Relaxed surfaces of Ca2MnPd7P3 (I-4m2)

Miller indices refer to the conventional cell with roughly a = 4.1 Å, c = 26.4 Å. A slab's termination, or an adsorbate's site, needn't be the most stable one. Unless it was free, the lattice is the bulk crystal's, which may come from another functional.

A (116) slab (16 Ca, 8 Mn, 24 P and 56 Pd atoms), relaxed in r2SCAN:
104
Lattice="5.7758 0 0 0 31.4369 0 0 0 23.5776" pbc="T T F"
Pd 0.123 12.967 7.495
Pd 0.123 28.686 7.495
P 5.764 7.285 7.676
P 5.764 23.003 7.676
P 1.431 11.118 7.894
P 1.431 26.837 7.894
Ca 2.912 8.344 8.06
Ca 2.898 13.767 8.112
Ca 2.912 24.063 8.06
Ca 2.898 29.486 8.112
Pd 4.356 5.545 8.24
Pd 4.356 21.263 8.24
Pd 1.414 5.575 8.28
Pd 1.414 21.294 8.28
Pd 1.453 0.893 8.448
Pd 4.272 0.908 8.448
Pd 2.866 3.208 8.42
Mn 5.774 3.169 8.403
Pd 1.453 16.611 8.448
Pd 4.272 16.626 8.448
Pd 2.866 18.926 8.42
Mn 5.774 18.888 8.403
Pd 0.044 9.383 8.588
Pd 0.044 25.102 8.588
P 5.735 14.851 8.717
P 5.735 30.569 8.717
Pd 2.864 11.094 9.74
Pd 2.864 26.813 9.74
P 2.902 5.841 10.056
P 2.902 21.56 10.056
P 4.388 9.454 10.428
Ca 5.758 12.097 10.415
P 4.388 25.173 10.428
Ca 5.758 27.815 10.415
Mn 2.869 1.598 10.645
Pd 1.435 3.982 10.619
Pd 4.325 4.013 10.614
Pd 1.423 14.89 10.642
Pd 4.304 14.884 10.646
Mn 2.869 17.317 10.645
Pd 1.435 19.701 10.619
Pd 4.325 19.731 10.614
Pd 1.423 30.609 10.642
Pd 4.304 30.602 10.646
Pd 5.746 1.585 10.704
Ca 0.025 6.807 10.683
Pd 5.746 17.303 10.704
Ca 0.025 22.526 10.683
P 2.864 13.016 11.092
P 2.864 28.734 11.092
Pd 2.917 7.829 11.27
Pd 2.917 23.547 11.27
Pd 0.029 9.481 12.308
Pd 0.029 25.2 12.308
P 5.752 4.294 12.485
P 5.752 20.013 12.485
Pd 2.858 0.007 12.873
Pd 1.416 2.426 12.931
Pd 4.311 2.42 12.935
Ca 2.913 10.503 12.895
Pd 2.858 15.725 12.873
Mn 5.756 15.712 12.932
Pd 1.416 18.145 12.931
Pd 4.311 18.138 12.935
Ca 2.913 26.221 12.895
Mn 5.756 31.43 12.932
Pd 1.438 13.298 12.964
Pd 4.323 13.328 12.959
Pd 1.438 29.016 12.964
Pd 4.323 29.046 12.959
P 1.5 7.856 13.15
P 1.5 23.574 13.15
Ca 2.87 5.213 13.162
Ca 2.87 20.932 13.162
P 0.014 11.469 13.521
P 0.014 27.187 13.521
Pd 5.752 6.216 13.837
Pd 5.752 21.935 13.837
P 2.847 2.459 14.861
P 2.847 18.178 14.861
Pd 2.932 7.927 14.99
Pd 2.932 23.645 14.99
Pd 1.384 0.684 15.129
Pd 4.341 0.699 15.13
Pd 1.384 16.402 15.129
Pd 4.341 16.417 15.13
Mn 2.886 14.141 15.175
Pd 5.754 14.103 15.158
Pd 5.754 29.821 15.158
Mn 2.886 29.859 15.175
Pd 4.302 11.735 15.298
Pd 1.468 11.765 15.337
Pd 1.468 27.484 15.337
Pd 4.302 27.453 15.298
Ca 0.01 3.543 15.465
Ca 0.025 8.966 15.517
Ca 0.01 19.261 15.465
Ca 0.025 24.684 15.517
P 4.319 6.192 15.684
P 4.319 21.91 15.684
P 2.877 10.025 15.902
P 2.877 25.744 15.902
Pd 3.011 4.343 16.082
Pd 3.011 20.061 16.082

A (116) slab with H added as an adsorbate (16 Ca, 1 H, 8 Mn, 24 P and 56 Pd atoms, net moment 0.2 μB), relaxed in r2SCAN with the first 56 atoms held:
105
Lattice="5.7758 0 0 0 31.4369 0 0 0 23.5776" pbc="T T F"
Pd 0.123 12.967 6.245
Pd 0.123 28.686 6.245
P 5.764 7.285 6.426
P 5.764 23.003 6.426
P 1.431 11.118 6.644
P 1.431 26.837 6.644
Ca 2.912 8.344 6.81
Ca 2.912 24.063 6.81
Ca 2.898 13.767 6.862
Ca 2.898 29.486 6.862
Pd 4.356 5.545 6.99
Pd 1.414 5.575 7.03
Pd 1.414 21.294 7.03
Pd 4.356 21.263 6.99
Pd 1.453 0.893 7.198
Pd 4.272 0.908 7.198
Pd 2.866 3.208 7.17
Mn 5.774 3.169 7.153
Pd 1.453 16.611 7.198
Pd 4.272 16.626 7.198
Pd 2.866 18.926 7.17
Mn 5.774 18.888 7.153
Pd 0.044 9.383 7.338
Pd 0.044 25.102 7.338
P 5.735 14.851 7.467
P 5.735 30.569 7.467
Pd 2.864 11.094 8.49
Pd 2.864 26.813 8.49
P 2.902 5.841 8.806
P 2.902 21.56 8.806
P 4.388 9.454 9.178
Ca 5.758 12.097 9.165
P 4.388 25.173 9.178
Ca 5.758 27.815 9.165
Mn 2.869 1.598 9.395
Pd 1.435 3.982 9.369
Pd 4.325 4.013 9.364
Ca 0.025 6.807 9.433
Pd 1.423 14.89 9.392
Pd 4.304 14.884 9.396
Mn 2.869 17.317 9.395
Pd 1.435 19.701 9.369
Pd 4.325 19.731 9.364
Ca 0.025 22.526 9.433
Pd 1.423 30.609 9.392
Pd 4.304 30.602 9.396
Pd 5.746 1.585 9.454
Pd 5.746 17.303 9.454
P 2.864 13.016 9.842
P 2.864 28.734 9.842
Pd 2.917 7.829 10.02
Pd 2.917 23.547 10.02
Pd 0.029 9.481 11.058
Pd 0.029 25.2 11.058
P 5.752 4.294 11.235
P 5.752 20.013 11.235
Pd 2.859 0.006 11.623
Ca 2.916 10.495 11.645
Pd 2.862 15.729 11.647
Ca 2.913 26.221 11.646
Pd 1.418 2.425 11.681
Pd 4.311 2.418 11.686
Pd 1.446 13.291 11.716
Pd 4.33 13.323 11.713
Mn 5.762 15.703 11.708
Pd 1.412 18.131 11.666
Pd 4.32 18.126 11.672
Pd 1.438 29.015 11.714
Pd 4.325 29.045 11.709
Mn 5.758 31.429 11.684
Ca 2.868 5.214 11.914
P 1.501 7.855 11.905
Ca 2.863 20.926 11.912
P 1.496 23.57 11.897
P 0.022 11.484 12.267
P 0.015 27.186 12.272
Pd 5.748 6.214 12.589
Pd 5.741 21.933 12.588
P 2.847 2.46 13.611
P 2.857 18.174 13.56
Pd 2.936 7.918 13.746
Pd 2.94 23.643 13.73
Pd 1.386 0.681 13.881
Pd 4.341 0.697 13.881
Mn 2.889 14.145 13.92
Pd 1.381 16.433 13.942
Pd 4.359 16.449 13.941
Pd 5.756 29.819 13.909
Mn 2.886 29.855 13.926
Pd 4.308 11.724 14.035
Pd 5.761 14.105 13.958
Pd 1.47 11.76 14.083
Pd 1.47 27.48 14.087
Pd 4.304 27.451 14.05
Ca 0.011 3.539 14.215
Ca 0.02 19.253 14.219
Ca 0.03 8.963 14.273
Ca 0.029 24.681 14.266
P 4.32 6.183 14.436
P 4.3 21.89 14.428
P 2.88 25.74 14.649
P 2.881 10.018 14.656
Pd 3.012 4.337 14.841
Pd 3.03 20.02 14.844
H 5.754 15.667 14.899

A (116) slab with O added as an adsorbate (16 Ca, 8 Mn, 1 O, 24 P and 56 Pd atoms, net moment 0.4 μB), relaxed in r2SCAN with the first 56 atoms held:
105
Lattice="5.7758 0 0 0 31.4369 0 0 0 23.5776" pbc="T T F"
Pd 0.123 12.967 6.245
Pd 0.123 28.686 6.245
P 5.764 7.285 6.426
P 5.764 23.003 6.426
P 1.431 11.118 6.644
P 1.431 26.837 6.644
Ca 2.912 8.344 6.81
Ca 2.912 24.063 6.81
Ca 2.898 13.767 6.862
Ca 2.898 29.486 6.862
Pd 4.356 5.545 6.99
Pd 1.414 5.575 7.03
Pd 1.414 21.294 7.03
Pd 4.356 21.263 6.99
Pd 1.453 0.893 7.198
Pd 4.272 0.908 7.198
Pd 2.866 3.208 7.17
Mn 5.774 3.169 7.153
Pd 1.453 16.611 7.198
Pd 4.272 16.626 7.198
Pd 2.866 18.926 7.17
Mn 5.774 18.888 7.153
Pd 0.044 9.383 7.338
Pd 0.044 25.102 7.338
P 5.735 14.851 7.467
P 5.735 30.569 7.467
Pd 2.864 11.094 8.49
Pd 2.864 26.813 8.49
P 2.902 5.841 8.806
P 2.902 21.56 8.806
P 4.388 9.454 9.178
Ca 5.758 12.097 9.165
P 4.388 25.173 9.178
Ca 5.758 27.815 9.165
Mn 2.869 1.598 9.395
Pd 1.435 3.982 9.369
Pd 4.325 4.013 9.364
Ca 0.025 6.807 9.433
Pd 1.423 14.89 9.392
Pd 4.304 14.884 9.396
Mn 2.869 17.317 9.395
Pd 1.435 19.701 9.369
Pd 4.325 19.731 9.364
Ca 0.025 22.526 9.433
Pd 1.423 30.609 9.392
Pd 4.304 30.602 9.396
Pd 5.746 1.585 9.454
Pd 5.746 17.303 9.454
P 2.864 13.016 9.842
P 2.864 28.734 9.842
Pd 2.917 7.829 10.02
Pd 2.917 23.547 10.02
Pd 0.029 9.481 11.058
Pd 0.029 25.2 11.058
P 5.752 4.294 11.235
P 5.752 20.013 11.235
Pd 2.859 0.007 11.623
Ca 2.911 10.5 11.639
Pd 2.859 15.718 11.622
Ca 2.913 26.223 11.645
Pd 1.417 2.425 11.68
Pd 4.311 2.419 11.684
Pd 1.454 13.297 11.749
Pd 4.324 13.31 11.71
Mn 5.749 15.701 11.689
Pd 1.415 18.148 11.664
Pd 4.323 18.125 11.702
Pd 1.439 29.016 11.714
Pd 4.325 29.047 11.709
Mn 5.757 31.429 11.683
Ca 2.869 5.21 11.91
P 1.498 7.857 11.901
Ca 2.871 20.947 11.901
P 1.5 23.578 11.899
P 0.013 11.481 12.263
P 0.015 27.188 12.272
Pd 5.752 6.212 12.591
Pd 5.753 21.935 12.586
P 2.846 2.459 13.608
P 2.839 18.216 13.57
Pd 2.917 7.9 13.75
Pd 2.934 23.659 13.737
Pd 1.384 0.683 13.881
Pd 4.341 0.7 13.88
Pd 0.008 14.084 13.943
Pd 1.36 16.451 13.854
Pd 4.281 16.481 13.937
Pd 5.754 29.823 13.909
Mn 2.886 29.859 13.926
Pd 4.308 11.681 14.046
Mn 2.785 14.12 14.036
Pd 1.46 11.741 14.081
Pd 1.466 27.49 14.089
Pd 4.303 27.458 14.051
Ca 0.011 3.537 14.217
Ca 0.008 19.273 14.216
Ca 0.01 8.948 14.269
Ca 0.028 24.689 14.267
P 4.317 6.178 14.436
P 4.318 21.927 14.43
P 2.853 10.002 14.642
P 2.875 25.754 14.652
Pd 3.009 4.334 14.838
Pd 3.007 20.078 14.815
O 4.171 14.734 15.084

A (001) slab (8 Ca, 4 Mn, 12 P and 28 Pd atoms), relaxed in r2SCAN with the first 38 atoms held:
52
Lattice="5.7758 0 0 0 5.7758 0 0 0 41.2506" pbc="T T F"
Ca 0 0 12.013
Ca 2.888 2.888 12.013
P 2.888 0 13.153
P 0 2.888 13.153
Pd 1.444 1.444 14.413
Pd 4.332 1.444 14.438
Pd 1.444 4.332 14.438
Pd 4.332 4.332 14.413
Mn 0 0 16.319
Pd 2.888 0 16.319
Pd 0 2.888 16.319
Mn 2.888 2.888 16.319
Pd 1.444 1.444 18.2
Pd 4.332 1.444 18.226
Pd 1.444 4.332 18.226
Pd 4.332 4.332 18.2
P 2.888 0 19.486
P 0 2.888 19.486
Ca 0 0 20.625
Ca 2.888 2.888 20.625
Pd 2.888 0 21.809
Pd 0 2.888 21.809
P 1.444 1.444 22.877
P 4.332 4.332 22.877
Pd 0 0 23.945
Pd 2.888 2.888 23.945
Ca 2.888 0 25.129
Ca 0 2.888 25.129
P 0 0 26.268
P 2.888 2.888 26.268
Pd 4.332 1.444 27.528
Pd 1.444 4.332 27.528
Pd 1.444 1.444 27.554
Pd 4.332 4.332 27.554
Pd 0 0 29.435
Mn 2.888 0 29.435
Mn 0 2.888 29.435
Pd 2.888 2.888 29.435
Ca 4.331 4.332 8.569
Pd 0.526 0.527 8.983
Pd 2.361 2.362 8.983
P 4.331 1.444 9.649
P 1.444 4.332 9.649
Pd 2.835 0.053 10.806
Pd 0.053 2.835 10.806
Pd 1.458 1.43 31.333
Pd 4.312 1.424 31.338
Pd 4.318 4.345 31.332
Pd 1.463 4.351 31.338
P 0 0 32.565
P 2.888 2.888 32.565
Ca 0 2.888 33.445

A (001) slab (4 Ca, 2 Mn, 6 P and 14 Pd atoms, net moment 0.2 μB), relaxed in r2SCAN with the first 17 atoms held:
26
Lattice="4.0841 0 0 0 4.0841 0 0 0 40.1111" pbc="T T F"
Ca 0 0 12.013
P 2.042 2.042 13.153
Pd 2.042 0 14.438
Pd 0 2.042 14.413
Mn 0 0 16.319
Pd 2.042 2.042 16.319
Pd 2.042 0 18.226
Pd 0 2.042 18.2
P 2.042 2.042 19.486
Ca 0 0 20.625
Pd 2.042 2.042 21.809
P 0 2.042 22.877
Pd 0 0 23.945
Ca 2.042 2.042 25.129
P 0 0 26.268
Pd 2.042 0 27.528
Pd 0 2.042 27.554
Ca 2.042 2.042 7.68
Pd 0 0 8.669
P 2.042 0 9.683
Pd 2.042 2.042 10.826
Pd 0 0 29.438
Mn 2.042 2.042 29.44
Pd 2.042 0 31.34
Pd 0 2.042 31.341
P 0 0 32.4

A (101) slab (12 Ca, 6 Mn, 18 P and 42 Pd atoms), relaxed in r2SCAN with the first 26 atoms held:
78
Lattice="4.0841 0 0 0 26.5466 0 0 0 26.6157" pbc="T T F"
Ca 2.042 7.762 11.545
Ca 0 21.035 11.545
Pd 0 10.133 11.915
Pd 2.042 23.406 11.915
Mn 2.042 12.017 12.208
Mn 0 25.29 12.208
Pd 2.042 0.602 12.497
Pd 0 13.875 12.497
Ca 0 2.998 12.87
Ca 2.042 16.271 12.87
P 2.042 5.223 13.217
P 0 18.496 13.217
Pd 0 6.278 13.381
Pd 2.042 19.551 13.381
P 0 8.574 13.739
P 2.042 21.847 13.739
Pd 2.042 9.844 13.936
Pd 0 23.117 13.936
Pd 0 11.703 14.226
Pd 2.042 24.976 14.226
Pd 0 0.313 14.519
Pd 2.042 13.586 14.519
P 2.042 1.558 14.713
P 0 14.831 14.713
Pd 2.042 3.854 15.07
Pd 0 17.127 15.07
Ca 2.042 8.525 7.708
Ca 0 21.799 7.708
Pd 0 10.839 8.053
Pd 2.042 24.112 8.053
Mn 2.042 12.621 8.362
Mn 0 25.894 8.362
Pd 2.042 1.103 8.602
Pd 0 14.377 8.602
Ca 0 3.652 8.861
P 2.042 5.788 8.895
Ca 2.042 16.926 8.861
P 0 19.061 8.895
Pd 0 6.87 9.179
Pd 2.042 20.143 9.179
P 0 9.15 9.705
P 2.042 22.423 9.705
Pd 2.042 10.44 9.969
Pd 0 23.713 9.969
Pd 0 12.314 10.32
Pd 2.042 25.587 10.32
Pd 0 0.995 10.532
Pd 2.042 14.268 10.532
P 2.042 2.24 10.679
P 0 15.514 10.679
Pd 2.042 4.579 10.968
Pd 0 17.852 10.968
Ca 2.042 7.066 15.67
Ca 0 20.339 15.67
Pd 0 9.471 15.894
Pd 2.042 22.745 15.894
Mn 2.042 11.372 16.196
Mn 0 24.646 16.196
Pd 0 13.259 16.481
Pd 2.042 26.532 16.481
Ca 0 2.405 16.934
Ca 2.042 15.678 16.934
P 2.042 4.614 17.369
P 0 17.887 17.369
Pd 0 5.734 17.764
P 0 8.112 17.819
Pd 2.042 19.008 17.764
P 2.042 21.385 17.819
Pd 2.042 9.2 17.854
Pd 0 22.473 17.854
Pd 0 11.077 18.097
Pd 2.042 24.35 18.097
Pd 2.042 12.976 18.379
Pd 0 26.249 18.379
P 2.042 0.689 18.754
P 0 13.962 18.754
Pd 2.042 2.963 18.978
Pd 0 16.236 18.978

A (103) slab (12 Ca, 6 Mn, 18 P and 42 Pd atoms), relaxed in r2SCAN with the first 32 atoms held:
78
Lattice="4.0841 0 0 0 28.951 0 0 0 26.4069" pbc="T T F"
Pd 2.042 7.567 11.173
P 0 12.471 11.21
Pd 0 22.042 11.173
P 2.042 26.946 11.21
Pd 2.042 3.433 11.496
Pd 0 17.908 11.496
Pd 2.042 13.635 11.754
Pd 0 28.111 11.754
Ca 0 5.63 12.522
Ca 2.042 20.105 12.522
Pd 2.042 0.864 12.55
Ca 2.042 10.574 12.578
Pd 0 15.34 12.55
Ca 0 25.05 12.578
Pd 0 2.592 13.357
Pd 2.042 17.067 13.357
P 2.042 7.67 13.475
P 0 22.145 13.475
Pd 0 12.748 13.594
Pd 2.042 27.224 13.594
P 2.042 3.733 13.89
Pd 0 8.637 13.927
P 0 18.209 13.89
Pd 2.042 23.113 13.927
Mn 0 0 14.401
Mn 2.042 14.476 14.401
Pd 2.042 5.838 14.874
P 0 10.742 14.911
Pd 0 20.314 14.874
P 2.042 25.218 14.911
Pd 2.042 1.704 15.197
Pd 0 16.18 15.197
P 2.042 0.045 7.619
P 0 14.52 7.619
Pd 0 0.883 8.152
Pd 2.042 15.359 8.152
Ca 2.042 12.412 8.852
Ca 0 26.887 8.852
Pd 2.042 2.521 8.968
Pd 0 16.997 8.968
Ca 0 7.427 9.081
Ca 2.042 21.902 9.081
P 2.042 9.445 9.603
P 0 23.921 9.603
Pd 0 4.323 9.745
Pd 2.042 18.799 9.745
Pd 0 14.453 9.963
Pd 2.042 28.928 9.963
P 2.042 5.403 10.109
Pd 0 10.445 10.086
P 0 19.878 10.109
Pd 2.042 24.921 10.086
Mn 0 1.732 10.738
Mn 2.042 16.208 10.738
Pd 2.042 11.885 15.392
Pd 0 26.361 15.392
Pd 0 13.668 16.129
Pd 2.042 28.143 16.129
Ca 0 3.921 16.242
Ca 2.042 18.396 16.242
Ca 2.042 8.848 16.311
Ca 0 23.324 16.311
Pd 0 0.945 17.031
Pd 2.042 15.421 17.031
P 2.042 6.019 17.201
Pd 0 11.187 17.209
P 0 20.494 17.201
Pd 2.042 25.663 17.209
P 2.042 1.959 17.591
P 0 16.435 17.591
Mn 2.042 12.845 17.899
Mn 0 27.321 17.899
Pd 0 6.233 18.162
Pd 2.042 20.708 18.162
Pd 2.042 4.077 18.476
Pd 0 18.552 18.476
Pd 0 14.398 18.699
Pd 2.042 28.873 18.699

A (100) slab (12 Ca, 6 Mn, 18 P and 42 Pd atoms), relaxed in r2SCAN:
78
Lattice="4.0841 0 0 0 26.2306 0 0 0 25.2302" pbc="T T F"
Pd 2.042 20.903 7.303
P 2.042 2.71 7.402
Pd 2.042 4.984 7.36
P 0 19.758 7.442
Ca 2.042 9.065 7.588
Ca 2.042 17.616 7.608
P 2.042 23.229 7.61
Pd 0 1.719 7.689
Pd 0 11.453 7.686
Pd 0 14.956 7.739
Pd 0 24.288 7.736
Pd 2.042 26.108 7.733
Mn 2.042 13.218 7.763
P 2.042 6.472 9.121
Pd 0 7.588 9.273
Ca 0 4.265 9.375
P 0 9.928 9.481
Pd 2.042 1.828 9.621
Pd 2.042 11.26 9.62
P 0 16.395 9.601
Pd 0 18.715 9.593
Ca 0 21.854 9.574
Pd 2.042 15.163 9.661
Pd 2.042 24.249 9.729
Mn 0 26.157 9.719
Pd 0 13.191 9.778
Pd 2.042 5.597 11.347
Ca 2.042 8.756 11.438
P 2.042 3.244 11.514
Pd 0 1.957 11.586
Pd 0 11.151 11.567
Mn 2.042 13.165 11.63
Pd 0 15.141 11.665
Ca 2.042 17.495 11.712
P 0 19.639 11.723
P 2.042 22.982 11.688
Pd 0 24.286 11.717
Pd 2.042 26.223 11.704
Pd 2.042 20.683 11.751
Ca 0 4.38 13.52
P 2.042 6.523 13.509
Pd 0 7.567 13.48
P 0 9.867 13.543
Pd 2.042 11.171 13.514
Pd 0 13.108 13.527
Mn 0 0.05 13.602
Pd 2.042 2.025 13.567
Pd 2.042 15.072 13.645
P 0 16.359 13.718
Pd 2.042 24.266 13.664
Ca 0 21.872 13.794
Pd 0 18.712 13.885
Pd 2.042 0.075 15.453
Pd 0 11.133 15.503
Mn 2.042 13.042 15.512
Pd 0 2.047 15.571
P 2.042 3.279 15.63
Pd 2.042 5.599 15.638
Pd 0 14.944 15.611
Pd 0 24.375 15.611
Ca 2.042 8.738 15.658
P 2.042 23.043 15.75
Ca 2.042 17.38 15.856
Pd 2.042 20.703 15.957
P 0 19.587 16.11
Mn 0 0.102 17.468
Pd 2.042 1.84 17.493
Pd 2.042 11.172 17.495
Pd 0 12.992 17.498
Pd 2.042 14.834 17.542
Pd 2.042 24.567 17.545
Ca 0 4.501 17.623
P 0 10.113 17.621
Ca 0 22.18 17.643
P 2.042 6.642 17.789
P 0 15.825 17.829
Pd 0 7.787 17.929
Pd 0 18.099 17.872
